Relaxed structures: Fm-3m Na2Se(111) on F-43m InP(110)

5 cells of Na2Se(111) on 4 of InP(110), with [1-21] along [1-10]; the film is strained by +0.9% and −1.1% in the plane and +0.2% along its normal. The learned potential PET-MAD placed the film on the substrate, for up to three pairs of terminations. DFT then relaxed up to 6 Å on each side of the interface, with the rest of the substrate held and the rest of the film rigid, and the same atoms of each slab alone.

The interface (44 In, 50 Na, 44 P and 25 Se atoms), relaxed in r2SCAN+rVV10:
163
Lattice="-8.3241 0 0 -4.162 -11.772 0 0 0 56" pbc="T T F"
P -10.407 -7.537 7.585
P -6.245 -7.537 7.585
P -6.245 -1.651 7.585
P -2.083 -1.651 7.585
In -8.327 -6.304 8.246
In -4.165 -6.304 8.246
In -8.327 -0.418 8.246
In -4.165 -0.418 8.246
In -10.403 -8.842 9.806
In -6.241 -8.842 9.806
In -6.24 -2.956 9.806
In -2.079 -2.956 9.806
P -8.322 -10.306 9.906
P -4.16 -10.306 9.906
P -8.322 -4.42 9.906
P -4.16 -4.42 9.906
P -10.404 -7.389 11.94
P -6.242 -7.389 11.94
P -6.242 -1.503 11.94
P -2.08 -1.503 11.94
In -8.322 -5.907 12
In -4.16 -5.907 12
In -8.322 -0.021 12
In -4.16 -0.021 12
P -8.324 -10.3 14.046
P -4.162 -10.3 14.046
In -10.405 -8.829 14.046
In -6.243 -8.829 14.046
P -8.324 -4.415 14.046
P -4.162 -4.415 14.046
In -6.243 -2.943 14.046
In -2.081 -2.943 14.046
P -10.405 -7.358 16.127
P -6.243 -7.358 16.127
In -8.324 -5.886 16.127
In -4.162 -5.886 16.127
P -6.243 -1.472 16.127
P -2.081 -1.472 16.127
In -4.162 0 16.127
In 0 0 16.127
P -8.324 -10.3 18.208
P -4.162 -10.3 18.208
In -10.405 -8.829 18.208
In -6.243 -8.829 18.208
P -8.324 -4.415 18.208
P -4.162 -4.415 18.208
In -6.243 -2.943 18.208
In -2.081 -2.943 18.208
P -10.405 -7.358 20.289
P -6.243 -7.358 20.289
In -8.324 -5.886 20.289
In -4.162 -5.886 20.289
P -6.243 -1.472 20.289
P -2.081 -1.472 20.289
In -4.162 0 20.289
In 0 0 20.289
P -8.324 -10.3 22.37
P -4.162 -10.3 22.37
In -10.405 -8.829 22.37
In -6.243 -8.829 22.37
P -8.324 -4.415 22.37
P -4.162 -4.415 22.37
In -6.243 -2.943 22.37
In -2.081 -2.943 22.37
P -6.248 -7.363 24.437
In -8.337 -5.912 24.404
P -6.225 -1.469 24.43
P -2.098 -1.457 24.446
In -8.315 -0.023 24.407
In -8.333 -11.726 24.508
P -10.412 -7.382 24.467
In -4.162 -5.885 24.483
P -4.155 -10.249 26.457
In -6.269 -8.847 26.514
P -8.333 -4.385 26.456
In -6.221 -2.946 26.506
In -2.115 -2.939 26.523
In -10.383 -8.79 26.614
P -4.165 -4.433 26.606
P -8.335 -10.342 26.688
In -8.299 -6.276 28.096
In -8.396 -0.344 28.093
P -6.233 -7.504 28.639
P -6.333 -1.599 28.632
In -4.154 -0.353 28.628
In -4.188 -6.007 28.652
P -10.403 -7.44 28.79
P -2.046 -1.73 28.756
Na -9.911 -9.518 30.784
Na -9.704 -5.089 30.94
Na -5.839 -2.826 30.974
Na -1.411 -0.458 31.202
Na -5.783 -7.666 31.271
Se -4.257 -5.166 31.421
Se -4.287 -0.264 31.622
Se -4.25 -9.877 32.022
Se -8.448 -7.418 32.174
Se -8.425 -2.807 32.163
Na -2.889 -2.788 32.766
Na -7.102 -9.824 32.94
Na -2.853 -7.491 32.893
Na -6.984 -0.388 32.891
Na -7.07 -5.128 32.98
Na -4.28 -9.845 34.873
Na -4.272 -5.133 34.949
Na -8.448 -2.759 34.942
Na -4.281 -0.399 34.875
Na -8.453 -7.474 34.958
Se -7.046 -9.831 35.869
Se -2.884 -7.477 35.869
Se -7.046 -5.122 35.869
Se -2.884 -2.768 35.869
Se -7.046 -0.414 35.869
Na -9.818 -9.832 36.843
Na -5.656 -7.477 36.843
Na -9.818 -5.123 36.843
Na -5.656 -2.768 36.843
Na -1.494 -0.414 36.843
Na -7.048 -9.832 38.789
Na -2.886 -7.477 38.789
Na -7.048 -5.123 38.789
Na -2.886 -2.769 38.789
Na -7.048 -0.414 38.789
Se -9.82 -9.831 39.764
Se -5.659 -7.477 39.764
Se -9.82 -5.122 39.764
Se -5.659 -2.768 39.764
Se -1.496 -0.414 39.764
Na -4.268 -9.832 40.739
Na -8.43 -7.477 40.739
Na -4.268 -5.123 40.739
Na -8.43 -2.768 40.739
Na -4.268 -0.414 40.739
Na -9.823 -9.832 42.685
Na -5.66 -7.477 42.685
Na -9.823 -5.123 42.685
Na -5.661 -2.769 42.685
Na -1.498 -0.414 42.685
Se -4.271 -9.831 43.659
Se -8.433 -7.477 43.659
Se -4.271 -5.122 43.659
Se -8.433 -2.768 43.659
Se -4.271 -0.414 43.659
Na -7.043 -9.834 44.635
Na -2.881 -7.48 44.635
Na -7.043 -5.125 44.635
Na -2.881 -2.771 44.635
Na -7.043 -0.416 44.635
Na -4.266 -9.826 46.56
Na -8.428 -7.472 46.56
Na -4.266 -5.118 46.56
Na -8.428 -2.763 46.56
Na -4.266 -0.409 46.56
Se -7.041 -9.831 47.586
Se -2.879 -7.476 47.586
Se -7.041 -5.122 47.586
Se -2.879 -2.767 47.586
Se -7.041 -0.413 47.586
Na -9.813 -9.83 48.459
Na -5.651 -7.476 48.459
Na -9.813 -5.121 48.459
Na -5.651 -2.767 48.459
Na -1.489 -0.412 48.459

The strained slab of Fm-3m Na2Se(111) alone (50 Na and 25 Se atoms), relaxed in r2SCAN+rVV10:
75
Lattice="-8.3241 0 0 -4.162 -11.772 0 0 0 30.72" pbc="T T F"
Na -9.824 -9.835 6.671
Na -5.663 -7.481 6.671
Na -9.823 -5.127 6.673
Na -5.659 -2.773 6.674
Na -1.499 -0.416 6.681
Se -4.266 -9.833 7.542
Se -8.43 -7.479 7.545
Se -4.267 -5.125 7.545
Se -8.428 -2.77 7.543
Se -4.267 -0.416 7.545
Na -7.039 -9.834 8.559
Na -2.877 -7.479 8.561
Na -7.035 -5.127 8.559
Na -2.869 -2.774 8.557
Na -7.037 -0.419 8.558
Na -4.28 -9.832 10.479
Na -8.446 -7.481 10.478
Na -4.281 -5.125 10.486
Na -8.444 -2.772 10.48
Na -4.283 -0.417 10.482
Se -7.043 -9.833 11.459
Se -2.881 -7.478 11.459
Se -7.043 -5.124 11.459
Se -2.881 -2.77 11.459
Se -7.043 -0.415 11.459
Na -9.815 -9.833 12.434
Na -5.653 -7.479 12.434
Na -9.815 -5.124 12.434
Na -5.653 -2.77 12.434
Na -1.491 -0.415 12.434
Na -7.045 -9.833 14.38
Na -2.883 -7.479 14.38
Na -7.045 -5.125 14.38
Na -2.883 -2.77 14.38
Na -7.045 -0.416 14.38
Se -9.818 -9.833 15.355
Se -5.656 -7.478 15.355
Se -9.818 -5.124 15.355
Se -5.656 -2.77 15.355
Se -1.494 -0.415 15.355
Na -4.266 -9.833 16.329
Na -8.428 -7.479 16.329
Na -4.266 -5.124 16.329
Na -8.428 -2.77 16.329
Na -4.266 -0.415 16.329
Na -9.82 -9.833 18.275
Na -5.658 -7.479 18.275
Na -9.82 -5.125 18.275
Na -5.658 -2.77 18.275
Na -1.496 -0.416 18.275
Se -4.269 -9.833 19.25
Se -8.431 -7.478 19.25
Se -4.269 -5.124 19.25
Se -8.431 -2.77 19.25
Se -4.269 -0.415 19.25
Na -7.041 -9.836 20.226
Na -2.879 -7.481 20.226
Na -7.041 -5.127 20.226
Na -2.879 -2.772 20.226
Na -7.041 -0.418 20.226
Na -4.264 -9.828 22.151
Na -8.426 -7.473 22.151
Na -4.264 -5.119 22.151
Na -8.426 -2.765 22.151
Na -4.264 -0.41 22.151
Se -7.039 -9.832 23.176
Se -2.877 -7.478 23.176
Se -7.039 -5.123 23.176
Se -2.877 -2.769 23.176
Se -7.039 -0.415 23.176
Na -9.81 -9.832 24.049
Na -5.648 -7.477 24.049
Na -9.81 -5.123 24.049
Na -5.648 -2.768 24.049
Na -1.486 -0.414 24.049
